Relaxed structures from a DFT study of the aqueous oxidation of the Si-H bond of SiH2(GeH3)-H (a cluster model of SiGe) by H2O2; 3 further explicit waters, multistep oxidation

They can include metastable forms and fragments. Learned potentials proposed many of the starting structures.

The reactants' complex (1 Ge, 14 H, 5 O and 1 Si atoms, singlet), relaxed in B3LYP-D4 in a continuum of water:
21
pbc="F F F"
Ge 0.425 -0.928 -2.03
Si -1.869 -0.287 -2.217
H -2.597 -1.265 -3.067
O -0.918 2.029 0.462
O -0.074 2.723 1.407
O 1.232 -1.199 1.703
O 2.222 1.337 1.132
O -1.358 -0.221 1.879
H 0.998 -1.277 -3.42
H 1.279 0.205 -1.431
H 0.573 -2.174 -1.131
H -2.522 -0.249 -0.884
H -1.982 1.055 -2.845
H -1.156 1.198 0.96
H 0.805 2.264 1.29
H 1.605 -1.659 2.472
H 1.325 -1.822 0.963
H 1.935 0.413 1.318
H 2.496 1.326 0.202
H -0.471 -0.65 1.839
H -1.948 -0.82 1.397

The products' complex (1 Ge, 14 H, 5 O and 1 Si atoms, singlet), relaxed in B3LYP-D4 in a continuum of water:
21
pbc="F F F"
Ge 0.837 -1.791 1.17
Si -1.282 -0.815 1.71
H -1.03 1.277 0.762
O -1.655 0.49 0.753
O 0.018 2.53 0.656
O -1.863 0.211 -1.977
O 2.067 1.447 -0.758
O 0.785 -0.214 -2.516
H 1.111 -2.997 2.096
H 1.995 -0.788 1.353
H 0.873 -2.3 -0.287
H -2.365 -1.804 1.483
H -1.288 -0.425 3.146
H -0.185 -0.104 -2.345
H 0.361 2.796 1.523
H -2.442 -0.538 -2.184
H -1.872 0.28 -0.993
H 1.621 0.837 -1.401
H 0.802 2.167 0.163
H 2.525 0.854 -0.141
H 0.987 -1.113 -2.213

An intermediate (1 Ge, 14 H, 5 O and 1 Si atoms, singlet), relaxed in B3LYP-D4 in a continuum of water:
21
pbc="F F F"
Ge 2.102 -0.657 0.549
Si 0.273 -1.214 2.015
H 1.21 -1.954 2.998
O -2.278 -0.294 0.959
O -0.86 -0.255 0.629
O -0.811 -0.736 -1.955
O -0.425 1.683 -2.421
O -0.452 2.266 0.001
H 3.243 -0.01 1.377
H 2.711 -1.954 -0.044
H 1.849 0.285 -0.651
H -0.617 -2.383 1.739
H -0.235 -0.211 2.994
H -2.493 -1.24 0.869
H 0.459 1.847 -2.795
H -0.807 -0.654 -0.948
H -0.048 -1.294 -2.175
H -0.552 0.631 -2.324
H -0.424 2.029 -1.413
H -1.232 2.785 0.256
H -0.614 1.33 0.342
